Relaxed crystal structures

CuGaO2 (R-3m), no spin, relaxed in r2SCAN:
{"group": "R-3m", "cell": {"a": 2.966, "c": 17.148}, "sites": [["Ga", "3a", 0, 0, 0], ["Cu", "3b", 0, 0, 0.5], ["O", "6c", 0, 0, 0.3921]]}

NiAlO2 (R-3m), relaxed in r2SCAN:
{"group": "R-3m", "cell": {"a": 2.804, "c": 17.108}, "sites": [["Al", "3a", 0, 0, 0], ["Ni", "3b", 0, 0, 0.5], ["O", "6c", 0, 0, 0.3902]]}
